Relaxed structures: Fd-3m LaRu2(110) on R-3c Ga2O3(01-12)

2 cells of LaRu2(110) on 3 of Ga2O3(01-12), with [1-10] along [01-1-1]; the film is strained by −1.8% and −2.3% in the plane and +3.5% along its normal. The learned potential PET-MAD placed the film on the substrate, for up to three pairs of terminations. DFT then relaxed up to 6 Å on each side of the interface, with the rest of the substrate held and the rest of the film rigid, and the same atoms of each slab alone.

The strained slab of Fd-3m LaRu2(110) alone (20 La and 40 Ru atoms), relaxed in r2SCAN+rVV10:
60
Lattice="0 5.3197 0 -14.9564 0 0 0 0 25.6" pbc="T T F"
Ru -12.244 0.149 6.557
Ru -4.766 0.15 6.557
Ru -8.284 2.822 6.68
Ru -0.803 2.819 6.68
La -8.849 0.147 7.029
La -1.37 0.147 7.028
La -11.127 2.807 7.226
La -3.65 2.807 7.229
Ru -13.761 1.565 7.764
Ru -6.285 1.565 7.764
Ru -13.753 4.041 7.763
Ru -6.275 4.04 7.763
Ru -11.656 0.143 8.938
Ru -4.178 0.144 8.938
Ru -8.466 2.805 9.1
Ru -0.987 2.804 9.1
Ru -9.961 1.397 10.334
Ru -2.482 1.397 10.334
Ru -9.974 4.209 10.328
Ru -2.496 4.208 10.327
La -14.647 0.135 10.413
La -7.169 0.135 10.413
La -12.711 2.792 10.435
La -5.233 2.792 10.436
Ru -11.81 0.124 11.852
Ru -4.331 0.124 11.852
Ru -8.082 2.788 11.866
Ru -0.604 2.788 11.866
La -9.007 0.124 13.273
La -1.528 0.124 13.273
Ru -13.686 1.462 13.269
Ru -6.208 1.462 13.269
La -10.89 2.78 13.278
La -3.411 2.78 13.278
Ru -13.671 4.125 13.272
Ru -6.192 4.125 13.272
Ru -8.099 2.788 14.646
Ru -0.621 2.788 14.646
Ru -11.786 0.109 14.664
Ru -4.308 0.109 14.664
La -14.675 0.109 15.956
La -7.197 0.109 15.956
La -12.708 2.769 15.957
La -5.23 2.769 15.957
Ru -9.934 1.465 16.196
Ru -2.456 1.465 16.196
Ru -9.951 4.091 16.166
Ru -2.473 4.091 16.166
Ru -11.817 0.115 17.387
Ru -4.338 0.115 17.387
Ru -8.057 2.754 17.428
Ru -0.579 2.754 17.428
Ru -13.674 1.441 18.613
Ru -6.196 1.441 18.613
Ru -13.676 4.117 18.61
Ru -6.198 4.117 18.61
La -8.693 0.085 18.95
La -1.215 0.085 18.95
La -11.242 2.768 18.979
La -3.763 2.768 18.979

The interface (60 Ga, 20 La, 90 O and 40 Ru atoms), relaxed in r2SCAN+rVV10:
210
Lattice="0 5.3197 0 -14.9564 0 0 0 0 44.8" pbc="T T F"
O -13.194 0.865 6.644
O -8.208 0.865 6.644
O -3.223 0.865 6.644
O -14.223 3.525 6.645
O -9.237 3.525 6.645
O -4.252 3.525 6.645
Ga -12.637 2.64 7.07
Ga -7.651 2.64 7.07
Ga -2.666 2.64 7.07
Ga -14.779 5.299 7.069
Ga -9.793 5.299 7.069
Ga -4.808 5.299 7.069
O -10.928 1.434 7.634
O -5.942 1.434 7.634
O -0.957 1.434 7.634
O -11.503 4.095 7.633
O -6.517 4.095 7.633
O -1.532 4.095 7.633
Ga -12.418 0.275 8.445
Ga -7.432 0.275 8.445
Ga -2.447 0.275 8.445
Ga -10.014 2.933 8.445
Ga -5.028 2.933 8.445
Ga -0.043 2.933 8.445
O -13.243 2.186 8.877
O -8.258 2.186 8.877
O -3.272 2.186 8.877
O -14.172 4.846 8.876
O -9.186 4.846 8.876
O -4.201 4.846 8.876
O -11.696 0.429 10.23
O -6.71 0.429 10.23
O -1.725 0.429 10.23
O -10.737 3.087 10.23
O -5.751 3.087 10.23
O -0.766 3.087 10.23
Ga -12.466 2.326 10.602
Ga -7.48 2.326 10.602
Ga -2.495 2.326 10.602
Ga -14.954 4.985 10.6
Ga -9.968 4.985 10.6
Ga -4.983 4.985 10.6
O -13.976 1.133 11.358
O -8.991 1.133 11.358
O -4.005 1.133 11.358
O -13.444 3.793 11.358
O -8.458 3.793 11.358
O -3.473 3.793 11.358
Ga -9.971 2.605 12.123
Ga -4.986 2.605 12.123
Ga 0 2.605 12.123
Ga -12.464 5.265 12.123
Ga -7.478 5.265 12.123
Ga -2.493 5.265 12.123
O -11.707 1.842 12.46
O -6.722 1.842 12.46
O -1.736 1.842 12.46
O -10.727 4.502 12.46
O -5.742 4.502 12.46
O -0.756 4.502 12.46
O -13.22 0.101 13.888
O -8.235 0.101 13.888
O -3.249 0.101 13.888
O -14.2 2.76 13.888
O -9.215 2.76 13.888
O -4.229 2.76 13.888
Ga -12.464 1.997 14.225
Ga -7.478 1.997 14.225
Ga -2.493 1.997 14.225
Ga -9.971 4.657 14.225
Ga -4.986 4.657 14.225
Ga 0 4.657 14.225
O -10.951 0.809 14.989
O -5.966 0.809 14.989
O -0.98 0.809 14.989
O -11.484 3.469 14.989
O -6.498 3.469 14.989
O -1.513 3.469 14.989
Ga -9.971 2.281 15.754
Ga -4.986 2.281 15.754
Ga 0 2.281 15.754
Ga -12.464 4.941 15.754
Ga -7.478 4.941 15.754
Ga -2.493 4.941 15.754
O -13.22 1.518 16.091
O -8.235 1.518 16.091
O -3.249 1.518 16.091
O -14.2 4.178 16.091
O -9.215 4.178 16.091
O -4.229 4.178 16.091
O -10.727 2.437 17.519
O -5.742 2.437 17.519
O -0.756 2.437 17.519
O -11.707 5.097 17.519
O -6.722 5.097 17.519
O -1.736 5.097 17.519
Ga -12.464 1.674 17.856
Ga -7.478 1.674 17.856
Ga -2.493 1.674 17.856
Ga -9.971 4.333 17.856
Ga -4.986 4.333 17.856
Ga 0 4.333 17.856
O -13.975 0.473 18.58
O -8.986 0.501 18.587
O -4.005 0.476 18.635
O -8.45 3.142 18.586
O -3.482 3.134 18.639
O -13.445 3.158 18.577
Ga -14.944 1.942 19.312
Ga -9.986 1.947 19.371
Ga -4.966 1.956 19.424
Ga -12.447 4.6 19.372
Ga -7.488 4.606 19.356
Ga -2.525 4.619 19.42
O -11.727 1.176 19.725
O -1.734 1.188 19.696
O -5.752 3.823 19.747
O -10.701 3.853 19.719
O -6.657 1.174 19.78
O -0.815 3.868 19.763
O -14.292 2.091 21.025
O -9.119 2.142 21.076
O -13.243 4.723 21.102
O -8.186 4.789 21.073
O -4.104 2.155 21.208
O -3.346 4.812 21.196
Ga -2.322 1.456 21.437
Ga -9.835 4.041 21.45
Ga -12.663 1.317 21.465
Ga -0.008 3.885 21.527
Ga -5.162 4.039 21.52
Ga -7.38 1.184 21.59
O -11.525 2.689 22.154
O -10.931 0.076 22.254
O -1.033 0.193 22.352
O -6.383 2.714 22.406
O -1.563 2.861 22.419
O -5.864 0.139 22.475
Ga -9.969 1.645 22.693
Ga -12.441 4.217 22.898
Ga -2.563 4.436 22.914
Ga -4.826 1.686 22.963
O -14.163 3.336 23.216
O -13.221 0.76 23.278
O -8.361 0.874 23.297
O -9.507 3.441 23.418
Ga -0.037 1.515 23.553
O -3.357 0.74 23.73
O -3.987 3.46 23.699
Ga -8.034 4.5 24.019
Ru -6.687 2.437 24.71
Ru -13.402 3.368 25.159
La -5.043 4.972 25.381
La -12.633 0.503 25.629
La -2.819 2.293 25.577
La -10.375 3.117 25.773
Ru -7.969 1.176 26.147
Ru -0.309 1.543 26.082
Ru -0.515 4.37 26.222
Ru -7.785 4.052 26.468
Ru -5.775 2.587 27.217
Ru -9.852 0.234 27.485
Ru -13.41 2.784 27.517
Ru -2.333 5.15 27.465
Ru -4.127 1.254 28.636
Ru -4.199 3.954 28.607
Ru -11.711 1.583 28.748
Ru -11.462 4.211 28.772
La -6.781 0.066 28.854
La -1.407 2.637 28.907
La -8.769 2.687 28.948
La -14.344 5.311 28.907
Ru -2.266 0.05 30.242
Ru -5.843 2.719 30.206
Ru -9.714 0.032 30.261
Ru -13.39 2.688 30.315
La -12.499 0.059 31.674
La -5.021 0.059 31.674
Ru -7.802 1.404 31.668
Ru -0.324 1.404 31.668
La -10.616 2.723 31.669
La -3.138 2.723 31.669
Ru -7.818 4.061 31.665
Ru -0.339 4.061 31.665
Ru -9.666 0.071 33.031
Ru -2.188 0.071 33.031
Ru -13.42 2.715 32.992
Ru -5.942 2.715 32.992
La -14.311 0.059 34.435
La -6.833 0.059 34.435
La -8.787 2.722 34.39
La -1.309 2.722 34.39
Ru -11.613 1.39 34.537
Ru -4.135 1.39 34.537
Ru -11.605 4.059 34.553
Ru -4.127 4.059 34.553
Ru -9.824 0.056 35.731
Ru -2.346 0.056 35.731
Ru -13.329 2.724 35.816
Ru -5.851 2.724 35.816
Ru -7.959 1.282 37.077
Ru -0.481 1.282 37.077
Ru -7.959 4.16 37.076
Ru -0.481 4.16 37.076
La -10.367 2.72 37.442
La -2.889 2.72 37.442
La -12.677 0.066 37.565
La -5.199 0.066 37.565
Ru -13.784 2.716 38.193
Ru -6.306 2.716 38.193

The strained slab of Fd-3m LaRu2(110) alone (20 La and 40 Ru atoms), relaxed in r2SCAN+rVV10:
60
Lattice="0 5.3197 0 -14.9564 0 0 0 0 26.88" pbc="T T F"
Ru -13.507 2.703 6.909
Ru -6.029 2.698 6.909
La -12.414 0.036 7.523
La -4.936 0.034 7.523
La -10.044 2.691 7.462
La -2.566 2.687 7.462
Ru -7.693 1.24 7.995
Ru -0.214 1.243 7.995
Ru -7.696 4.152 7.997
Ru -0.218 4.155 7.997
Ru -9.708 0.028 9.108
Ru -2.23 0.022 9.108
Ru -13.039 2.695 9.26
Ru -5.561 2.694 9.26
Ru -11.493 1.28 10.476
Ru -4.015 1.28 10.477
Ru -11.483 4.108 10.466
Ru -4.005 4.109 10.465
La -14.269 0.025 10.701
La -6.79 0.026 10.701
La -8.722 2.683 10.662
La -1.244 2.681 10.662
Ru -9.661 0.02 12.035
Ru -2.183 0.019 12.035
Ru -13.348 2.679 12.013
Ru -5.87 2.679 12.013
Ru -7.758 4.017 13.45
Ru -0.279 4.017 13.45
La -12.439 0.015 13.459
La -4.961 0.015 13.459
Ru -7.742 1.36 13.453
Ru -0.264 1.36 13.453
La -10.556 2.679 13.454
La -3.078 2.679 13.454
Ru -9.606 0.027 14.816
Ru -2.128 0.027 14.816
Ru -13.36 2.671 14.778
Ru -5.881 2.671 14.778
La -14.251 0.015 16.22
La -6.773 0.015 16.22
La -8.727 2.678 16.175
La -1.249 2.678 16.175
Ru -11.553 1.346 16.322
Ru -4.075 1.346 16.322
Ru -11.545 4.016 16.338
Ru -4.067 4.016 16.338
Ru -9.764 0.012 17.516
Ru -2.285 0.012 17.516
Ru -13.269 2.68 17.601
Ru -5.791 2.68 17.601
Ru -7.899 1.238 18.862
Ru -0.421 1.238 18.862
Ru -7.899 4.117 18.861
Ru -0.421 4.117 18.861
La -10.307 2.676 19.227
La -2.828 2.676 19.227
La -12.617 0.022 19.35
La -5.139 0.022 19.35
Ru -13.724 2.672 19.978
Ru -6.246 2.672 19.978

The interface (60 Ga, 20 La, 90 O and 40 Ru atoms), relaxed in r2SCAN+rVV10:
210
Lattice="0 5.3197 0 -14.9564 0 0 0 0 44.8" pbc="T T F"
O -13.194 0.865 6.81
O -8.208 0.865 6.81
O -3.223 0.865 6.81
O -14.223 3.525 6.81
O -9.237 3.525 6.81
O -4.252 3.525 6.81
Ga -12.637 2.64 7.235
Ga -7.651 2.64 7.235
Ga -2.666 2.64 7.235
Ga -14.779 5.299 7.234
Ga -9.793 5.299 7.234
Ga -4.808 5.299 7.234
O -10.928 1.434 7.799
O -5.942 1.434 7.799
O -0.957 1.434 7.799
O -11.503 4.095 7.798
O -6.517 4.095 7.798
O -1.532 4.095 7.798
Ga -12.418 0.275 8.61
Ga -7.432 0.275 8.61
Ga -2.447 0.275 8.61
Ga -10.014 2.933 8.61
Ga -5.028 2.933 8.61
Ga -0.043 2.933 8.61
O -13.243 2.186 9.042
O -8.258 2.186 9.042
O -3.272 2.186 9.042
O -14.172 4.846 9.041
O -9.186 4.846 9.041
O -4.201 4.846 9.041
O -11.696 0.429 10.395
O -6.71 0.429 10.395
O -1.725 0.429 10.395
O -10.737 3.087 10.395
O -5.751 3.087 10.395
O -0.766 3.087 10.395
Ga -12.466 2.326 10.767
Ga -7.48 2.326 10.767
Ga -2.495 2.326 10.767
Ga -14.954 4.985 10.765
Ga -9.968 4.985 10.765
Ga -4.983 4.985 10.765
O -13.976 1.133 11.524
O -8.991 1.133 11.524
O -4.005 1.133 11.524
O -13.444 3.793 11.524
O -8.458 3.793 11.524
O -3.473 3.793 11.524
Ga -9.971 2.605 12.288
Ga -4.986 2.605 12.288
Ga 0 2.605 12.288
Ga -12.464 5.265 12.288
Ga -7.478 5.265 12.288
Ga -2.493 5.265 12.288
O -11.707 1.842 12.625
O -6.722 1.842 12.625
O -1.736 1.842 12.625
O -10.727 4.502 12.625
O -5.742 4.502 12.625
O -0.756 4.502 12.625
O -13.22 0.101 14.053
O -8.235 0.101 14.053
O -3.249 0.101 14.053
O -14.2 2.76 14.053
O -9.215 2.76 14.053
O -4.229 2.76 14.053
Ga -12.464 1.997 14.39
Ga -7.478 1.997 14.39
Ga -2.493 1.997 14.39
Ga -9.971 4.657 14.39
Ga -4.986 4.657 14.39
Ga 0 4.657 14.39
O -10.951 0.809 15.155
O -5.966 0.809 15.155
O -0.98 0.809 15.155
O -11.484 3.469 15.155
O -6.498 3.469 15.155
O -1.513 3.469 15.155
Ga -9.971 2.281 15.919
Ga -4.986 2.281 15.919
Ga 0 2.281 15.919
Ga -12.464 4.941 15.919
Ga -7.478 4.941 15.919
Ga -2.493 4.941 15.919
O -13.22 1.518 16.256
O -8.235 1.518 16.256
O -3.249 1.518 16.256
O -14.2 4.178 16.256
O -9.215 4.178 16.256
O -4.229 4.178 16.256
O -10.727 2.437 17.684
O -5.742 2.437 17.684
O -0.756 2.437 17.684
O -11.707 5.097 17.684
O -6.722 5.097 17.684
O -1.736 5.097 17.684
Ga -12.464 1.674 18.021
Ga -7.478 1.674 18.021
Ga -2.493 1.674 18.021
Ga -9.971 4.333 18.021
Ga -4.986 4.333 18.021
Ga 0 4.333 18.021
O -13.98 0.499 18.741
O -8.979 0.486 18.769
O -4.023 0.474 18.775
O -13.44 3.145 18.754
O -3.478 3.142 18.755
O -8.451 3.166 18.759
Ga -5.037 1.909 19.539
Ga -0.01 1.942 19.521
Ga -9.913 1.985 19.536
Ga -12.461 4.615 19.491
Ga -2.471 4.576 19.517
Ga -7.503 4.639 19.589
O -11.617 1.204 19.859
O -1.752 1.162 19.901
O -5.813 3.8 19.945
O -0.718 3.812 19.898
O -10.763 3.868 19.905
O -6.773 1.169 19.984
O -14.037 2.116 21.226
O -3.307 4.66 21.236
O -13.162 4.905 21.205
O -4.263 2.073 21.251
O -9.239 2.24 21.274
O -8.397 4.842 21.339
Ga -12.184 1.233 21.634
Ga -2.656 1.267 21.635
Ga -14.688 4.002 21.608
Ga -5.059 3.704 21.731
Ga -10.206 3.904 21.734
Ga -7.659 1.42 21.759
O -0.901 0.001 22.278
O -1.519 2.616 22.412
O -5.864 5.233 22.545
O -11.513 2.703 22.591
O -6.615 2.741 22.638
O -11.136 5.31 22.728
Ga -14.911 1.575 22.783
Ga -2.417 4.178 22.83
Ga -7.584 4.324 22.947
O -2.928 0.635 23.507
O -14.231 3.497 23.474
O -4.026 3.626 23.711
O -8.055 0.649 23.756
O -9.033 3.376 23.84
Ga -12.592 4.633 23.909
Ga -4.72 0.208 24
O -13.795 0.844 24.025
Ga -10.701 2.377 24.27
La -7.058 2.157 25.308
La -9.313 4.958 25.616
La -1.737 0.134 25.725
La -14.215 2.593 25.693
Ru -4.233 3.48 25.777
Ru -11.702 1.136 26.169
Ru -11.838 3.817 26.161
Ru -4.495 1.006 26.262
Ru -6.171 4.771 27.113
Ru -2.474 2.601 27.205
Ru -9.858 2.231 27.351
Ru -13.69 5.138 27.484
Ru -7.952 3.714 28.427
Ru -8.023 0.995 28.492
Ru -0.606 1.099 28.523
Ru -0.65 3.654 28.5
La -5.371 2.318 28.762
La -10.711 4.966 28.833
La -3.347 5.003 28.776
La -12.768 2.35 28.865
Ru -6.222 4.985 30.049
Ru -9.84 2.331 30.079
Ru -2.433 2.312 30.08
Ru -13.653 4.966 30.056
Ru -11.812 0.97 31.498
Ru -4.334 0.97 31.498
La -14.611 2.307 31.502
La -7.132 2.307 31.502
Ru -11.796 3.626 31.501
Ru -4.318 3.626 31.501
La -9.015 4.971 31.508
La -1.537 4.971 31.508
Ru -9.947 2.304 32.899
Ru -2.469 2.304 32.899
Ru -13.674 4.967 32.884
Ru -6.196 4.967 32.884
Ru -8.042 0.909 34.413
Ru -0.564 0.909 34.413
La -12.819 2.308 34.356
La -5.341 2.308 34.356
Ru -8.071 3.669 34.378
Ru -0.593 3.669 34.378
La -10.873 4.961 34.351
La -3.395 4.961 34.351
Ru -9.73 2.288 35.564
Ru -2.252 2.288 35.564
Ru -13.788 4.955 35.749
Ru -6.309 4.955 35.749
Ru -11.735 1.096 37.066
Ru -4.257 1.096 37.066
Ru -11.717 3.455 37.077
Ru -4.239 3.455 37.077
La -9.157 4.939 37.562
La -1.679 4.939 37.562
La -14.512 2.278 37.666
La -7.034 2.278 37.666
Ru -9.434 2.272 38.096
Ru -1.956 2.272 38.096
Ru -13.244 4.926 38.148
Ru -5.766 4.926 38.148

The strained slab of Fd-3m LaRu2(110) alone (20 La and 40 Ru atoms), relaxed in r2SCAN+rVV10:
60
Lattice="0 5.3197 0 -14.9564 0 0 0 0 25.6" pbc="T T F"
La -14.056 2.59 6.487
La -6.576 2.593 6.486
La -9.207 5.284 6.531
La -1.728 5.282 6.535
Ru -11.623 0.823 7.01
Ru -4.141 0.826 7.014
Ru -11.718 3.505 6.988
Ru -4.244 3.504 6.988
Ru -9.701 2.505 8.03
Ru -2.224 2.508 8.035
Ru -13.67 5.131 8.07
Ru -6.19 5.131 8.067
Ru -7.937 3.614 9.315
Ru -0.452 3.617 9.317
Ru -7.815 1.072 9.369
Ru -0.34 1.08 9.367
La -12.597 2.454 9.644
La -5.121 2.456 9.644
La -10.632 5.125 9.627
La -3.152 5.122 9.628
Ru -9.722 2.436 10.944
Ru -2.247 2.434 10.944
Ru -13.581 5.091 10.915
Ru -6.103 5.096 10.915
Ru -11.675 1.03 12.346
Ru -4.197 1.03 12.346
La -14.474 2.368 12.35
La -6.995 2.368 12.35
Ru -11.66 3.687 12.349
Ru -4.181 3.687 12.349
La -8.879 5.032 12.355
La -1.4 5.032 12.355
Ru -9.81 2.365 13.746
Ru -2.332 2.365 13.746
Ru -13.537 5.028 13.732
Ru -6.059 5.028 13.732
La -12.682 2.369 15.203
La -5.204 2.369 15.203
Ru -7.934 3.73 15.226
Ru -0.456 3.73 15.226
La -10.736 5.022 15.199
La -3.258 5.022 15.199
Ru -7.906 0.97 15.26
Ru -0.427 0.97 15.26
Ru -9.593 2.349 16.412
Ru -2.115 2.349 16.412
Ru -13.651 5.016 16.596
Ru -6.172 5.016 16.596
Ru -11.598 1.157 17.913
Ru -4.12 1.157 17.913
Ru -11.58 3.516 17.924
Ru -4.102 3.516 17.924
La -9.02 5 18.41
La -1.542 5 18.41
La -14.375 2.339 18.513
La -6.897 2.339 18.513
Ru -9.297 2.333 18.944
Ru -1.819 2.333 18.944
Ru -13.107 4.987 18.996
Ru -5.629 4.987 18.996
